Relaxed structures from a DFT study of CH3C(CH2)CH3 adsorbed on Al/Rh-terminated RhAl(110)

They can include metastable forms and reference structures, such as a clean host or a free molecule. Learned potentials proposed many of the starting structures, and made any amorphous part.

A slab (Al32C4H8Rh32), relaxed in rev-vdW-DF2 with the first 32 atoms held:
76
Lattice="10.3569 0 0 -3.4523 9.7646 0 0 0 22.5" pbc="T T F"
Rh 0.863 1.221 6
Al 3.452 1.221 6
Rh 6.042 1.221 6
Al 8.631 1.221 6
Al 0 3.662 6
Rh 2.589 3.662 6
Al 5.178 3.662 6
Rh 7.768 3.662 6
Rh -0.863 6.103 6
Al 1.726 6.103 6
Rh 4.315 6.103 6
Al 6.905 6.103 6
Al -1.726 8.544 6
Rh 0.863 8.544 6
Al 3.452 8.544 6
Rh 6.042 8.544 6
Al 0 0 8.114
Rh 2.589 0 8.114
Al 5.178 0 8.114
Rh 7.768 0 8.114
Rh -0.863 2.441 8.114
Al 1.726 2.441 8.114
Rh 4.315 2.441 8.114
Al 6.905 2.441 8.114
Al -1.726 4.882 8.114
Rh 0.863 4.882 8.114
Al 3.452 4.882 8.114
Rh 6.042 4.882 8.114
Rh -2.589 7.324 8.114
Al 0 7.324 8.114
Rh 2.589 7.324 8.114
Al 5.179 7.324 8.114
Rh 0.866 1.22 10.184
Rh 6.007 1.246 10.211
Al 8.633 1.218 10.241
Rh 2.625 3.636 10.213
Al -0.004 3.665 10.242
Rh 7.764 3.663 10.182
Rh -0.865 6.104 10.181
Al 1.721 6.105 10.241
Rh 4.316 6.101 10.182
Al 6.909 6.109 10.246
Al -1.731 8.537 10.246
Rh 0.86 8.547 10.181
Al 3.456 8.543 10.24
Rh 6.045 8.542 10.178
Al 3.453 1.222 10.285
Al 5.177 3.662 10.285
Rh 7.761 0.004 12.232
Rh 0.863 4.882 12.237
Rh 2.588 7.327 12.248
Rh 9.49 2.442 12.251
Rh 6.055 4.91 12.253
Rh 7.766 7.324 12.259
Rh -0.88 9.74 12.255
Al 1.694 2.449 12.377
Al 6.926 2.442 12.374
Al 3.44 4.913 12.373
Al 5.182 7.346 12.449
Al 1.732 9.74 12.367
Al 6.884 9.754 12.444
Rh 4.298 2.453 12.491
Al -1.715 4.893 12.455
Al -0.007 7.306 12.452
C 5.069 2.016 14.546
H 5.129 0.946 14.77
H 5.995 2.555 14.78
C 3.845 2.681 14.778
H 2.66 0.848 14.907
H 4.766 4.648 14.993
H 1.704 2.347 15.092
H 2.976 4.667 15.067
C 2.677 1.874 15.305
C 3.879 4.09 15.327
H 2.763 1.82 16.407
H 3.905 4.03 16.432

A slab (Al32C4H8Rh32), relaxed in rev-vdW-DF2 with the first 32 atoms held:
76
Lattice="10.3569 0 0 -3.4523 9.7646 0 0 0 22.5" pbc="T T F"
Rh 0.863 1.221 6
Al 3.452 1.221 6
Rh 6.042 1.221 6
Al 8.631 1.221 6
Al 0 3.662 6
Rh 2.589 3.662 6
Al 5.178 3.662 6
Rh 7.768 3.662 6
Rh -0.863 6.103 6
Al 1.726 6.103 6
Rh 4.315 6.103 6
Al 6.905 6.103 6
Al -1.726 8.544 6
Rh 0.863 8.544 6
Al 3.452 8.544 6
Rh 6.042 8.544 6
Al 0 0 8.114
Rh 2.589 0 8.114
Al 5.178 0 8.114
Rh 7.768 0 8.114
Rh -0.863 2.441 8.114
Al 1.726 2.441 8.114
Rh 4.315 2.441 8.114
Al 6.905 2.441 8.114
Al -1.726 4.882 8.114
Rh 0.863 4.882 8.114
Al 3.452 4.882 8.114
Rh 6.042 4.882 8.114
Rh -2.589 7.324 8.114
Al 0 7.324 8.114
Rh 2.589 7.324 8.114
Al 5.179 7.324 8.114
Rh 0.864 1.218 10.184
Al 3.457 1.227 10.246
Rh 6.04 1.222 10.181
Al 8.626 1.223 10.242
Al 0.004 3.66 10.24
Rh 2.592 3.66 10.178
Al 5.174 3.656 10.246
Rh 7.765 3.665 10.182
Rh -0.898 6.128 10.211
Al 1.728 6.099 10.24
Rh 4.318 6.103 10.183
Rh 0.86 8.546 10.181
Al 3.449 8.548 10.242
Rh 6.077 8.519 10.213
Al 6.904 6.104 10.285
Al -1.727 8.543 10.285
Rh 7.768 0 12.238
Rh -0.865 2.445 12.25
Rh 0.857 4.887 12.231
Rh 2.585 7.324 12.249
Rh 2.606 0.025 12.255
Rh 4.314 2.442 12.26
Rh 6.021 4.86 12.254
Al 10.34 0.029 12.376
Al 1.73 2.464 12.445
Al 3.432 4.872 12.448
Al 8.637 4.861 12.372
Al 0.024 7.326 12.369
Al 5.146 7.327 12.374
Al 5.192 0.012 12.453
Al 6.898 2.426 12.454
Rh 7.751 7.335 12.49
C -1.898 6.789 14.541
H -2.021 5.724 14.773
H -0.892 7.161 14.768
C 7.363 7.649 14.775
H -1.773 9.455 14.929
H 5.915 6.024 14.968
H 5.194 7.66 15.074
H 6.825 9.748 15.085
C 6.082 7.053 15.32
C -2.718 9.037 15.31
H 6.15 7.035 16.425
H -2.653 8.978 16.414

A slab (Al32C4H8Rh32), relaxed in rev-vdW-DF2 with the first 32 atoms held:
76
Lattice="10.3569 0 0 -3.4523 9.7646 0 0 0 22.5" pbc="T T F"
Rh 0.863 1.221 6
Al 3.452 1.221 6
Rh 6.042 1.221 6
Al 8.631 1.221 6
Al 0 3.662 6
Rh 2.589 3.662 6
Al 5.178 3.662 6
Rh 7.768 3.662 6
Rh -0.863 6.103 6
Al 1.726 6.103 6
Rh 4.315 6.103 6
Al 6.905 6.103 6
Al -1.726 8.544 6
Rh 0.863 8.544 6
Al 3.452 8.544 6
Rh 6.042 8.544 6
Al 0 0 8.114
Rh 2.589 0 8.114
Al 5.178 0 8.114
Rh 7.768 0 8.114
Rh -0.863 2.441 8.114
Al 1.726 2.441 8.114
Rh 4.315 2.441 8.114
Al 6.905 2.441 8.114
Al -1.726 4.882 8.114
Rh 0.863 4.882 8.114
Al 3.452 4.882 8.114
Rh 6.042 4.882 8.114
Rh -2.589 7.324 8.114
Al 0 7.324 8.114
Rh 2.589 7.324 8.114
Al 5.179 7.324 8.114
Rh 0.824 1.244 10.213
Al 3.455 1.216 10.24
Rh 6.047 1.219 10.184
Rh 7.805 3.641 10.207
Rh 2.588 3.661 10.182
Al 5.179 3.665 10.24
Rh -0.86 6.099 10.185
Rh 4.313 6.104 10.181
Al 6.899 6.105 10.243
Al -1.725 8.541 10.242
Rh 0.865 8.541 10.18
Al 3.45 8.538 10.248
Rh 6.04 8.547 10.184
Al 8.631 1.225 10.286
Al 0.002 3.661 10.273
Al 1.731 6.108 10.251
Rh 4.321 2.44 12.248
Rh 6.042 4.874 12.237
Rh -0.865 9.761 12.235
Rh 0.879 4.89 12.252
Rh -2.587 7.321 12.253
Rh 2.592 7.326 12.262
Rh 4.307 9.747 12.257
Al 1.771 2.434 12.362
Al 6.884 2.443 12.373
Al 8.603 4.903 12.375
Al 0.006 7.335 12.444
Al 5.178 7.301 12.449
Al 6.912 9.739 12.391
Al 1.711 9.754 12.44
Rh -0.836 2.454 12.524
Al 3.468 4.893 12.451
C -0.856 3.435 14.551
H 0.042 4.043 14.714
C 9.568 2.047 14.811
H 8.562 3.958 14.775
H 8.264 0.298 14.989
H 1.392 2.023 15.028
H 0.642 0.413 15.133
H 7.407 1.859 15.071
C 8.338 1.34 15.341
C 0.499 1.479 15.371
H 8.398 1.308 16.446
H 0.459 1.561 16.473

A slab (Al32C4H8Rh32), relaxed in rev-vdW-DF2 with the first 32 atoms held:
76
Lattice="10.3569 0 0 -3.4523 9.7646 0 0 0 22.5" pbc="T T F"
Rh 0.863 1.221 6
Al 3.452 1.221 6
Rh 6.042 1.221 6
Al 8.631 1.221 6
Al 0 3.662 6
Rh 2.589 3.662 6
Al 5.178 3.662 6
Rh 7.768 3.662 6
Rh -0.863 6.103 6
Al 1.726 6.103 6
Rh 4.315 6.103 6
Al 6.905 6.103 6
Al -1.726 8.544 6
Rh 0.863 8.544 6
Al 3.452 8.544 6
Rh 6.042 8.544 6
Al 0 0 8.114
Rh 2.589 0 8.114
Al 5.178 0 8.114
Rh 7.768 0 8.114
Rh -0.863 2.441 8.114
Al 1.726 2.441 8.114
Rh 4.315 2.441 8.114
Al 6.905 2.441 8.114
Al -1.726 4.882 8.114
Rh 0.863 4.882 8.114
Al 3.452 4.882 8.114
Rh 6.042 4.882 8.114
Rh -2.589 7.324 8.114
Al 0 7.324 8.114
Rh 2.589 7.324 8.114
Al 5.179 7.324 8.114
Rh 0.86 1.223 10.186
Al 3.452 1.221 10.246
Rh 6.04 1.219 10.184
Al 8.628 1.217 10.246
Al -0.002 3.663 10.246
Rh 2.586 3.663 10.186
Al 5.176 3.659 10.246
Rh 7.768 3.664 10.194
Rh -0.865 6.102 10.194
Al 1.729 6.107 10.246
Rh 4.318 6.1 10.187
Al -1.724 8.547 10.246
Rh 0.864 8.546 10.184
Al 3.453 8.543 10.249
Rh 6.045 8.543 10.187
Al 6.906 6.102 10.251
Rh 2.59 0.005 12.252
Rh 4.311 2.439 12.252
Rh 9.489 2.434 12.25
Rh 0.868 4.889 12.25
Rh 6.041 4.878 12.258
Rh -2.585 7.325 12.258
Rh 2.594 7.326 12.257
Rh 4.314 9.759 12.257
Al 10.355 -0.001 12.434
Al 1.73 2.438 12.422
Al 6.894 2.424 12.412
Al 3.452 4.884 12.434
Al 0.013 7.339 12.412
Al 5.176 7.326 12.432
Al 5.178 0 12.454
Al -1.721 4.878 12.478
H 6.242 4.902 14.814
H 7.815 7.121 14.814
H -1.129 3.309 15.228
H -0.051 4.827 15.227
C -1.054 4.398 15.297
C 8.225 5.163 15.582
H 6.857 3.485 15.711
C 6.853 4.583 15.694
C -2.037 6.65 15.693
H -0.999 7.008 15.707
H 6.325 4.96 16.584
H 7.793 7.024 16.584

A slab (Al32C4H8Rh32), relaxed in rev-vdW-DF2 with the first 32 atoms held:
76
Lattice="10.3569 0 0 -3.4523 9.7646 0 0 0 22.5" pbc="T T F"
Rh 0.863 1.221 6
Al 3.452 1.221 6
Rh 6.042 1.221 6
Al 8.631 1.221 6
Al 0 3.662 6
Rh 2.589 3.662 6
Al 5.178 3.662 6
Rh 7.768 3.662 6
Rh -0.863 6.103 6
Al 1.726 6.103 6
Rh 4.315 6.103 6
Al 6.905 6.103 6
Al -1.726 8.544 6
Rh 0.863 8.544 6
Al 3.452 8.544 6
Rh 6.042 8.544 6
Al 0 0 8.114
Rh 2.589 0 8.114
Al 5.178 0 8.114
Rh 7.768 0 8.114
Rh -0.863 2.441 8.114
Al 1.726 2.441 8.114
Rh 4.315 2.441 8.114
Al 6.905 2.441 8.114
Al -1.726 4.882 8.114
Rh 0.863 4.882 8.114
Al 3.452 4.882 8.114
Rh 6.042 4.882 8.114
Rh -2.589 7.324 8.114
Al 0 7.324 8.114
Rh 2.589 7.324 8.114
Al 5.179 7.324 8.114
Rh 0.867 1.219 10.184
Rh 6.01 1.248 10.206
Al 8.636 1.216 10.243
Rh 2.624 3.632 10.214
Al -0.003 3.662 10.242
Rh 7.763 3.663 10.185
Rh -0.866 6.103 10.18
Al 1.721 6.103 10.24
Rh 4.316 6.101 10.182
Al -1.73 8.54 10.248
Rh 0.86 8.548 10.184
Al 3.456 8.545 10.24
Rh 6.044 8.541 10.181
Al 3.457 1.222 10.286
Al 5.178 3.663 10.272
Al 6.908 6.109 10.252
Rh 0.862 4.879 12.236
Rh 2.586 7.328 12.248
Rh 4.308 9.763 12.237
Rh 9.491 2.442 12.253
Rh 6.043 4.899 12.252
Rh -2.587 7.326 12.262
Rh -0.877 9.751 12.257
Al 1.701 2.438 12.392
Al 6.934 2.421 12.375
Al -1.717 4.891 12.444
Al 3.43 4.92 12.363
Al -0.005 7.305 12.44
Al 1.736 9.745 12.372
Al 6.884 9.757 12.449
Rh 4.321 2.469 12.525
Al 5.184 7.341 12.45
C 5.26 2.791 14.547
H 5.509 3.846 14.71
H 6.084 2.101 14.768
C 3.94 2.357 14.813
H 2.775 0.513 14.993
H 3.132 4.383 15.034
H 4.54 0.27 15.065
H 1.904 3.1 15.152
C 3.723 0.954 15.341
C 2.952 3.354 15.379
H 3.679 0.996 16.446
H 3.052 3.347 16.481
